Relaxed surfaces of GeSn3W4O16 (R3)

Miller indices refer to the conventional cell with roughly a = 10.8 Å, c = 13.2 Å. A slab's termination, or an adsorbate's site, needn't be the most stable one. Unless it was free, the lattice is the bulk crystal's, which may come from another functional.

A (21-31) slab (3 Ge, 48 O, 9 Sn and 12 W atoms), relaxed in r2SCAN with the first 27 atoms held:
72
Lattice="7.35 0 0 0.1293 16.4732 0 0 0 25.6039" pbc="T T F"
O 4.075 3.345 11.314
Ge 2.439 13.026 11.331
O 1.056 0.024 11.514
O 5.312 12.191 11.675
Sn 4.944 9.358 11.895
W 2.505 3.874 11.97
O 7.083 9.719 12.239
O 6.365 4.644 12.513
O 2.343 8.618 12.523
O 2.076 11.478 12.46
W 5.003 16.438 12.462
O 5.413 7.402 12.703
O 1.697 2.531 12.808
O 5.894 1.323 12.912
O 5.854 14.938 12.92
W 1.314 9.945 13.02
O 2.702 5.278 13.081
O 3.332 0.122 13.347
Sn 1.215 0.545 13.612
W 6.229 6.072 13.564
O 1.555 14.267 13.929
O 4.697 9.934 13.978
Sn 6.269 13.157 14.096
O 0.504 6.575 14.153
Ge 2.396 6.449 14.611
O 4.161 13.24 14.593
O 1.142 9.919 14.793
O 4.363 6.449 7.532
O 1.405 10.958 7.505
Sn 6.136 9.645 7.712
O 4.026 9.898 7.975
Sn 4.899 15.835 8.646
W 2.5 10.451 8.733
O 7.111 16.07 8.995
W 4.883 6.63 9.149
O 1.771 1.535 9.198
O 5.975 8.08 9.206
O 6.319 11.069 9.271
O 2.637 15.265 9.262
O 5.384 13.859 9.374
O 1.702 9.095 9.613
O 5.801 5.184 9.666
W 1.366 16.449 9.717
O 2.825 11.81 9.864
O 3.454 6.893 10.232
W 6.242 12.573 10.248
O 4.642 0.033 10.709
Sn 6.245 3.405 10.743
O 1.44 4.431 10.699
Sn 1.485 7.314 10.77
O 0.542 13.062 10.771
Sn 5.134 2.645 14.695
O 5.249 5.553 14.891
O 7.13 3.078 15.178
W 2.628 13.88 15.251
O 2.085 4.854 15.679
O 6.468 14.613 15.703
W 4.993 10.035 15.758
O 5.376 0.913 15.872
O 2.288 1.88 16.136
O 6.122 11.381 16.051
W 1.224 3.362 16.219
O 1.801 12.616 16.195
O 2.857 15.415 16.185
O 5.781 8.595 16.283
O 3.405 10.26 16.614
W 6.34 16.043 16.755
Sn 1.321 10.611 16.863
O 0.51 0.103 17.295
Ge 2.385 0.368 17.468
O 0.723 3.537 17.837
O 5.398 15.64 18.125

A (21-31) slab (3 Ge, 48 O, 9 Sn and 12 W atoms), relaxed in r2SCAN with the first 36 atoms held:
72
Lattice="7.35 0 0 0.1293 16.4732 0 0 0 25.6039" pbc="T T F"
O 5.398 15.64 6.229
O 0.723 3.537 6.517
Ge 2.385 0.368 6.886
O 0.51 0.103 7.059
Sn 1.321 10.611 7.491
W 6.34 16.043 7.599
O 3.405 10.26 7.74
W 1.224 3.362 8.135
O 5.781 8.595 8.071
O 2.288 1.88 8.218
O 1.801 12.616 8.159
O 2.857 15.415 8.169
O 6.122 11.381 8.303
O 5.376 0.913 8.482
W 4.993 10.035 8.596
O 2.085 4.854 8.675
O 6.468 14.613 8.651
W 2.628 13.88 9.102
O 7.13 3.078 9.176
O 5.249 5.553 9.463
O 1.142 9.919 9.561
Sn 5.134 2.645 9.659
Ge 2.396 6.449 9.743
O 4.161 13.24 9.761
O 0.504 6.575 10.201
Sn 6.269 13.157 10.258
O 4.697 9.934 10.376
O 1.555 14.267 10.425
Sn 1.215 0.545 10.742
W 6.229 6.072 10.79
O 3.332 0.122 11.007
O 2.702 5.278 11.273
W 1.314 9.945 11.334
O 5.894 1.323 11.442
O 5.854 14.938 11.433
O 1.697 2.531 11.545
O 5.446 7.414 11.677
O 6.39 4.63 11.851
O 2.246 8.532 11.947
O 2.095 11.434 11.905
W 4.992 16.412 11.901
O 7.087 9.8 12.113
W 2.476 3.888 12.406
Sn 4.918 9.406 12.372
O 5.277 12.146 12.713
O 1.103 16.349 12.71
O 4.066 3.436 13.07
Ge 2.389 13.077 13.113
Sn 6.244 3.447 13.637
O 0.499 13.075 13.582
O 1.388 4.433 13.663
Sn 1.427 7.347 13.67
O 4.724 16.466 13.65
W 6.213 12.556 14.127
O 3.409 6.892 14.158
W 1.307 16.404 14.515
O 2.756 11.858 14.554
O 5.804 5.233 14.695
O 1.785 1.491 14.94
O 1.685 9.122 14.851
O 5.355 13.849 14.993
O 2.522 15.197 15.01
O 6.324 11.077 15.127
W 4.849 6.652 15.225
O 5.912 8.124 15.189
O 7.052 16.119 15.296
W 2.467 10.499 15.702
Sn 4.911 15.835 15.696
O 4.011 9.982 16.448
Sn 6.108 9.65 16.691
O 4.338 6.444 16.842
O 1.381 11.001 16.939

A (21-31) slab with OH added as an adsorbate (3 Ge, 1 H, 49 O, 9 Sn and 12 W atoms, net moment 1 μB), relaxed in r2SCAN with the first 37 atoms held:
74
Lattice="7.35 0 0 0.1293 16.4732 0 0 0 25.6039" pbc="T T F"
O 4.363 6.449 6.282
O 1.405 10.958 6.255
Sn 6.136 9.645 6.462
O 4.026 9.898 6.725
Sn 4.899 15.835 7.396
W 2.5 10.451 7.483
O 7.111 16.07 7.745
O 1.771 1.535 7.948
W 4.883 6.63 7.899
O 5.975 8.08 7.956
O 6.319 11.069 8.021
O 2.637 15.265 8.012
O 5.384 13.859 8.124
O 5.801 5.184 8.416
O 1.702 9.095 8.363
W 1.366 16.449 8.467
O 2.825 11.81 8.614
O 3.454 6.893 8.982
W 6.242 12.573 8.998
O 1.44 4.431 9.449
O 4.642 0.033 9.459
Sn 6.245 3.405 9.493
Sn 1.485 7.314 9.52
O 0.542 13.062 9.521
O 4.075 3.345 10.064
Ge 2.439 13.026 10.081
O 1.056 0.024 10.264
O 5.312 12.191 10.425
Sn 4.944 9.358 10.645
W 2.505 3.874 10.72
O 7.083 9.719 10.989
O 2.076 11.478 11.21
W 5.003 16.438 11.212
O 6.365 4.644 11.263
O 2.343 8.618 11.273
O 5.413 7.402 11.453
O 1.697 2.531 11.558
O 5.859 14.976 11.687
O 5.8 1.402 11.808
O 2.707 5.318 11.801
W 1.306 9.973 11.782
O 3.33 0.059 12.08
Sn 1.177 0.495 12.266
W 6.152 6.039 12.361
O 4.573 10.104 12.588
O 1.618 14.241 12.626
Sn 6.218 13.085 13.014
O 0.455 6.418 13.053
O 1.125 10.01 13.538
Sn 4.967 2.46 13.578
O 5.107 5.498 13.624
Ge 2.08 5.75 13.661
O 4.17 13.465 13.654
O 6.942 2.973 14.056
W 2.505 13.934 14.098
O 2.773 7.279 14.201
W 4.888 9.982 14.368
H 3.698 7.152 14.471
O 6.695 14.529 14.525
O 5.306 0.705 14.702
O 5.544 8.415 14.707
O 6.102 11.228 14.762
O 1.699 12.579 14.936
O 2.47 15.471 15.049
O 1.456 4.822 15.308
O 3.378 10.272 15.304
O 1.924 1.829 15.457
W 0.701 3.181 15.463
Sn 1.291 10.562 15.607
W 6.213 15.841 15.638
O 0.337 16.423 16.512
Ge 2.106 0.209 16.555
O 5.076 15.234 16.766
O 7.145 3.099 16.904

A (21-31) slab with OH added as an adsorbate (3 Ge, 1 H, 49 O, 9 Sn and 12 W atoms, net moment 1 μB), relaxed in r2SCAN with the first 37 atoms held:
74
Lattice="7.35 0 0 0.1293 16.4732 0 0 0 25.6039" pbc="T T F"
O 4.363 6.449 6.282
O 1.405 10.958 6.255
Sn 6.136 9.645 6.462
O 4.026 9.898 6.725
Sn 4.899 15.835 7.396
W 2.5 10.451 7.483
O 7.111 16.07 7.745
O 1.771 1.535 7.948
W 4.883 6.63 7.899
O 5.975 8.08 7.956
O 6.319 11.069 8.021
O 2.637 15.265 8.012
O 5.384 13.859 8.124
O 5.801 5.184 8.416
O 1.702 9.095 8.363
W 1.366 16.449 8.467
O 2.825 11.81 8.614
O 3.454 6.893 8.982
W 6.242 12.573 8.998
O 1.44 4.431 9.449
O 4.642 0.033 9.459
Sn 6.245 3.405 9.493
Sn 1.485 7.314 9.52
O 0.542 13.062 9.521
O 4.075 3.345 10.064
Ge 2.439 13.026 10.081
O 1.056 0.024 10.264
O 5.312 12.191 10.425
Sn 4.944 9.358 10.645
W 2.505 3.874 10.72
O 7.083 9.719 10.989
O 2.076 11.478 11.21
W 5.003 16.438 11.212
O 6.365 4.644 11.263
O 2.343 8.618 11.273
O 5.413 7.402 11.453
O 1.697 2.531 11.558
O 5.799 1.429 11.574
O 5.926 14.936 11.637
O 2.734 5.288 11.835
W 1.312 9.977 11.782
O 3.254 0.049 11.939
Sn 1.141 0.557 12.233
W 6.214 6.057 12.339
O 4.568 9.99 12.632
O 1.245 13.838 12.752
O 0.525 6.542 12.873
Sn 6.171 13.434 13.081
O 4.051 13.55 13.445
Ge 2.363 6.271 13.463
O 1.225 10.063 13.554
O 5.265 5.579 13.699
Sn 4.926 2.387 13.827
O 5.16 0.258 13.873
O 7.05 2.848 13.866
W 2.408 13.866 14.084
W 5.06 10.191 14.342
O 1.933 4.674 14.427
O 6.076 11.69 14.439
O 6.673 14.585 14.64
O 6.054 8.876 14.821
O 2.336 15.44 14.914
W 1.012 3.231 15.012
O 2.085 1.77 15.164
O 1.944 12.547 15.187
O 3.577 10.245 15.373
W 6.03 16.125 15.451
Sn 1.502 10.513 15.647
O 5.369 1.672 15.853
O 0.124 0.12 16.288
Ge 1.991 0.24 16.417
H 5.907 2.187 16.47
O 0.294 3.528 16.541
O 4.862 15.487 16.529

A (21-31) slab with OH added as an adsorbate (3 Ge, 1 H, 49 O, 9 Sn and 12 W atoms, net moment 1 μB), relaxed in r2SCAN with the first 36 atoms held:
74
Lattice="7.35 0 0 0.1293 16.4732 0 0 0 25.6039" pbc="T T F"
O 5.398 15.64 6.229
O 0.723 3.537 6.517
Ge 2.385 0.368 6.886
O 0.51 0.103 7.059
Sn 1.321 10.611 7.491
W 6.34 16.043 7.599
O 3.405 10.26 7.74
W 1.224 3.362 8.135
O 5.781 8.595 8.071
O 2.288 1.88 8.218
O 1.801 12.616 8.159
O 2.857 15.415 8.169
O 6.122 11.381 8.303
O 5.376 0.913 8.482
W 4.993 10.035 8.596
O 2.085 4.854 8.675
O 6.468 14.613 8.651
W 2.628 13.88 9.102
O 7.13 3.078 9.176
O 5.249 5.553 9.463
O 1.142 9.919 9.561
Sn 5.134 2.645 9.659
Ge 2.396 6.449 9.743
O 4.161 13.24 9.761
O 0.504 6.575 10.201
Sn 6.269 13.157 10.258
O 4.697 9.934 10.376
O 1.555 14.267 10.425
Sn 1.215 0.545 10.742
W 6.229 6.072 10.79
O 3.332 0.122 11.007
O 2.702 5.278 11.273
W 1.314 9.945 11.334
O 5.894 1.323 11.442
O 5.854 14.938 11.433
O 1.697 2.531 11.545
O 5.413 7.379 11.69
O 6.436 4.571 11.776
O 2.321 8.599 11.846
O 2.082 11.473 11.916
W 4.994 16.415 11.895
O 7.073 9.757 12.1
W 2.391 3.93 12.445
Sn 4.904 9.375 12.36
O 5.1 12.384 12.803
O 1.206 16.369 12.755
O 4.02 3.545 13
Ge 2.266 12.963 13.126
O 4.616 0.066 13.644
Sn 6.126 3.608 13.63
O 1.415 4.869 13.668
O 0.405 12.81 13.718
O 1.779 2.256 14.203
W 6.043 12.681 14.235
O 5.727 5.539 14.296
W 1.264 0.576 14.413
Sn 1.533 6.969 14.353
O 2.759 11.762 14.57
O 1.707 9.012 14.851
O 5.493 14.19 15.031
O 7.019 0.449 15.217
O 3.324 6.646 15.236
O 5.814 11.281 15.321
O 2.613 16.14 15.316
O 5.582 8.398 15.508
W 5.119 6.646 15.588
W 2.275 10.475 15.733
Sn 5.039 16.172 15.724
O 0.266 6.67 15.908
H 0.475 5.854 16.381
O 0.958 11.039 16.702
O 3.641 10.105 16.815
Sn 5.813 9.936 16.955
O 5.235 5.988 17.162

A (21-31) slab (3 Ge, 48 O, 9 Sn and 12 W atoms), relaxed in r2SCAN with the first 37 atoms held:
72
Lattice="7.35 0 0 0.1293 16.4732 0 0 0 25.6039" pbc="T T F"
O 4.363 6.449 6.282
O 1.405 10.958 6.255
Sn 6.136 9.645 6.462
O 4.026 9.898 6.725
Sn 4.899 15.835 7.396
W 2.5 10.451 7.483
O 7.111 16.07 7.745
O 1.771 1.535 7.948
W 4.883 6.63 7.899
O 5.975 8.08 7.956
O 6.319 11.069 8.021
O 2.637 15.265 8.012
O 5.384 13.859 8.124
O 5.801 5.184 8.416
O 1.702 9.095 8.363
W 1.366 16.449 8.467
O 2.825 11.81 8.614
O 3.454 6.893 8.982
W 6.242 12.573 8.998
O 1.44 4.431 9.449
O 4.642 0.033 9.459
Sn 6.245 3.405 9.493
Sn 1.485 7.314 9.52
O 0.542 13.062 9.521
O 4.075 3.345 10.064
Ge 2.439 13.026 10.081
O 1.056 0.024 10.264
O 5.312 12.191 10.425
Sn 4.944 9.358 10.645
W 2.505 3.874 10.72
O 7.083 9.719 10.989
O 2.076 11.478 11.21
W 5.003 16.438 11.212
O 6.365 4.644 11.263
O 2.343 8.618 11.273
O 5.413 7.402 11.453
O 1.697 2.531 11.558
O 5.885 14.992 11.681
O 5.799 1.412 11.778
O 2.74 5.301 11.815
W 1.303 9.976 11.782
O 3.326 0.042 12.08
Sn 1.181 0.469 12.263
W 6.212 6.063 12.343
O 4.607 10.044 12.617
O 1.646 14.253 12.617
O 0.522 6.518 12.895
Sn 6.302 13.097 13.021
Ge 2.391 6.308 13.437
Sn 5.04 2.549 13.537
O 1.146 9.99 13.544
O 4.222 13.439 13.546
O 5.24 5.539 13.673
O 7.038 2.949 14.045
W 2.586 13.92 14.05
O 2.035 4.687 14.393
W 4.953 10.019 14.395
O 6.709 14.561 14.538
O 5.297 0.745 14.636
O 6.043 11.393 14.736
O 5.801 8.574 14.791
O 1.796 12.558 14.899
O 2.611 15.43 15.033
O 2.211 1.792 15.071
W 1.139 3.268 15.053
O 3.406 10.147 15.329
Sn 1.353 10.582 15.611
W 6.314 15.963 15.579
O 0.358 0.179 16.279
Ge 2.265 0.331 16.384
O 0.653 3.582 16.655
O 5.289 15.441 16.847

A (21-31) slab (3 Ge, 48 O, 9 Sn and 12 W atoms), relaxed in HSE06+D4 with the first 37 atoms held:
72
Lattice="7.35 0 0 0.1293 16.4732 0 0 0 25.6039" pbc="T T F"
O 4.363 6.449 6.282
O 1.405 10.958 6.255
Sn 6.136 9.645 6.462
O 4.026 9.898 6.725
Sn 4.899 15.835 7.396
W 2.5 10.451 7.483
O 7.111 16.07 7.745
O 1.771 1.535 7.948
W 4.883 6.63 7.899
O 5.975 8.08 7.956
O 6.319 11.069 8.021
O 2.637 15.265 8.012
O 5.384 13.859 8.124
O 5.801 5.184 8.416
O 1.702 9.095 8.363
W 1.366 16.449 8.467
O 2.825 11.81 8.614
O 3.454 6.893 8.982
W 6.242 12.573 8.998
O 1.44 4.431 9.449
O 4.642 0.033 9.459
Sn 6.245 3.405 9.493
Sn 1.485 7.314 9.52
O 0.542 13.062 9.521
O 4.075 3.345 10.064
Ge 2.439 13.026 10.081
O 1.056 0.024 10.264
O 5.312 12.191 10.425
Sn 4.944 9.358 10.645
W 2.505 3.874 10.72
O 7.083 9.719 10.989
O 2.076 11.478 11.21
W 5.003 16.438 11.212
O 6.365 4.644 11.263
O 2.343 8.618 11.273
O 5.413 7.402 11.453
O 1.697 2.531 11.558
O 5.883 14.997 11.665
O 5.799 1.401 11.771
O 2.742 5.289 11.806
W 1.304 9.976 11.763
O 3.334 0.038 12.072
Sn 1.18 0.483 12.254
W 6.208 6.063 12.33
O 4.621 10.033 12.612
O 1.62 14.197 12.582
O 0.513 6.515 12.873
Sn 6.29 13.098 12.96
Ge 2.39 6.323 13.425
Sn 5.051 2.559 13.522
O 1.145 9.997 13.513
O 4.202 13.416 13.461
O 5.239 5.548 13.653
O 7.052 2.965 13.997
W 2.585 13.895 13.991
O 2.037 4.696 14.386
W 4.961 10.004 14.382
O 6.668 14.567 14.486
O 5.326 0.76 14.619
O 6.015 11.386 14.727
O 5.829 8.579 14.778
O 1.827 12.554 14.881
O 2.627 15.414 14.945
O 2.193 1.8 15.018
W 1.138 3.275 15.015
O 3.408 10.105 15.301
W 6.312 15.953 15.542
Sn 1.369 10.57 15.592
O 0.375 0.117 16.232
Ge 2.284 0.296 16.314
O 0.637 3.566 16.609
O 5.286 15.439 16.801

A (21-31) slab with OH added as an adsorbate (3 Ge, 1 H, 49 O, 9 Sn and 12 W atoms, net moment 1 μB), relaxed in HSE06+D4 with the first 37 atoms held:
74
Lattice="7.35 0 0 0.1293 16.4732 0 0 0 25.6039" pbc="T T F"
O 4.363 6.449 6.282
O 1.405 10.958 6.255
Sn 6.136 9.645 6.462
O 4.026 9.898 6.725
Sn 4.899 15.835 7.396
W 2.5 10.451 7.483
O 7.111 16.07 7.745
O 1.771 1.535 7.948
W 4.883 6.63 7.899
O 5.975 8.08 7.956
O 6.319 11.069 8.021
O 2.637 15.265 8.012
O 5.384 13.859 8.124
O 5.801 5.184 8.416
O 1.702 9.095 8.363
W 1.366 16.449 8.467
O 2.825 11.81 8.614
O 3.454 6.893 8.982
W 6.242 12.573 8.998
O 1.44 4.431 9.449
O 4.642 0.033 9.459
Sn 6.245 3.405 9.493
Sn 1.485 7.314 9.52
O 0.542 13.062 9.521
O 4.075 3.345 10.064
Ge 2.439 13.026 10.081
O 1.056 0.024 10.264
O 5.312 12.191 10.425
Sn 4.944 9.358 10.645
W 2.505 3.874 10.72
O 7.083 9.719 10.989
O 2.076 11.478 11.21
W 5.003 16.438 11.212
O 6.365 4.644 11.263
O 2.343 8.618 11.273
O 5.413 7.402 11.453
O 1.697 2.531 11.558
O 5.803 1.412 11.559
O 5.919 14.939 11.631
O 2.733 5.279 11.827
W 1.312 9.976 11.763
O 3.265 0.048 11.939
Sn 1.142 0.554 12.23
W 6.205 6.055 12.328
O 4.58 9.965 12.635
O 1.264 13.871 12.692
O 0.508 6.538 12.86
Sn 6.14 13.432 13.043
O 4.047 13.534 13.373
Ge 2.36 6.281 13.451
O 1.215 10.053 13.523
O 5.255 5.586 13.679
O 5.163 0.282 13.882
Sn 4.912 2.413 13.881
O 7.044 2.866 13.883
W 2.415 13.869 14.012
W 5.057 10.198 14.336
O 1.935 4.677 14.416
O 6.05 11.702 14.401
O 6.649 14.581 14.589
O 6.058 8.911 14.846
O 2.36 15.431 14.846
W 1.018 3.241 15.002
O 2.085 1.783 15.128
O 1.935 12.556 15.103
O 3.569 10.257 15.346
W 6.039 16.108 15.427
Sn 1.491 10.533 15.617
O 5.389 1.652 15.875
O 0.143 0.084 16.235
Ge 2.01 0.219 16.367
H 5.925 2.153 16.5
O 0.329 3.529 16.537
O 4.882 15.473 16.505
